Relaxed structures from a DFT study of these cases:
- Ga in place of one Ni atom 0.7 Å below the Si-terminated NiSi2(111) surface
- Ga in place of one Ni atom 3.8 Å below the Si-terminated NiSi2(111) surface

They can include metastable forms, forms that only their symmetry keeps from distorting, and reference structures, such as a clean host or a free molecule. Many lattices were held, and may come from another functional. Learned potentials proposed many of the starting structures, and made any amorphous part.

A slab (1 Ga, 15 Ni and 32 Si atoms), relaxed in rev-vdW-DF2 with the first 16 atoms held:
48
Lattice="7.6835 0 0 -3.8417 6.6541 0 0 0 24.5" pbc="T T F"
Si 0 2.218 5.5
Si 3.842 2.218 5.5
Si -1.921 5.545 5.5
Si 1.921 5.545 5.5
Ni 1.921 1.109 6.284
Ni 5.763 1.109 6.284
Ni 0 4.436 6.284
Ni 3.842 4.436 6.284
Si 0 0 7.068
Si 3.842 0 7.068
Si -1.921 3.327 7.068
Si 1.921 3.327 7.068
Si 1.921 1.109 8.637
Si 5.763 1.109 8.637
Si 0 4.436 8.637
Si 3.842 4.436 8.637
Ni 0 0 9.444
Ni -1.92 3.327 9.414
Ni 1.92 3.328 9.414
Ni 0 6.653 9.414
Si 0.001 2.228 10.227
Si 3.842 2.218 10.184
Si -1.912 5.539 10.227
Si 1.911 5.54 10.227
Si -0.001 0 11.817
Si -1.912 3.329 11.776
Si 1.915 3.334 11.776
Si -0.003 6.645 11.776
Ni 3.842 2.218 12.478
Ni 0.005 2.246 12.58
Ni -1.899 5.526 12.58
Ni 1.893 5.535 12.581
Si 1.932 1.107 13.317
Si 5.759 1.119 13.317
Si 3.834 4.428 13.317
Si 0 4.436 13.515
Si 3.842 2.218 14.853
Si 0.032 2.311 15.001
Si -1.856 5.472 15.001
Si 1.825 5.526 15.001
Ni 1.952 1.071 15.607
Ni 5.781 1.155 15.607
Ni 3.793 4.428 15.607
Si 0 0 16.405
Si 3.881 0.1 16.467
Si 1.989 3.243 16.467
Si 5.657 3.311 16.467
Ga 0.001 4.436 17.339

A slab (1 Ga, 15 Ni and 32 Si atoms), relaxed in rev-vdW-DF2 with the first 16 atoms held:
48
Lattice="7.6835 0 0 -3.8417 6.6541 0 0 0 24.5" pbc="T T F"
Si 0 2.218 5.5
Si 3.842 2.218 5.5
Si -1.921 5.545 5.5
Si 1.921 5.545 5.5
Ni 1.921 1.109 6.284
Ni 5.763 1.109 6.284
Ni 0 4.436 6.284
Ni 3.842 4.436 6.284
Si 0 0 7.068
Si 3.842 0 7.068
Si -1.921 3.327 7.068
Si 1.921 3.327 7.068
Si 1.921 1.109 8.637
Si 5.763 1.109 8.637
Si 0 4.436 8.637
Si 3.842 4.436 8.637
Ni 3.852 0.006 9.435
Ni 7.673 0.006 9.435
Ni 1.921 3.327 9.44
Ni 5.763 3.315 9.436
Si -1.921 5.545 10.167
Si 0.011 2.224 10.263
Si 3.831 2.224 10.263
Si 1.921 5.533 10.263
Si 3.94 0.057 11.782
Si 7.586 0.057 11.782
Si 5.763 3.213 11.783
Si 1.921 3.327 11.8
Ni 0.006 2.221 12.659
Ni 3.836 2.221 12.659
Ga -1.921 5.545 12.715
Ni 1.921 5.54 12.659
Si 5.763 1.109 13.472
Si 1.921 1.248 13.541
Si 0.121 4.367 13.54
Si 3.721 4.367 13.539
Si -0.006 2.215 15.09
Si 3.851 2.215 15.089
Si 1.923 5.556 15.089
Si -1.919 5.547 15.273
Ni 1.923 1.126 15.845
Ni 5.764 1.111 15.782
Ni 0.015 4.43 15.844
Ni 3.83 4.431 15.843
Si 3.865 0.014 16.565
Si 7.663 0.014 16.564
Si 1.923 3.329 16.567
Si 5.764 3.303 16.565
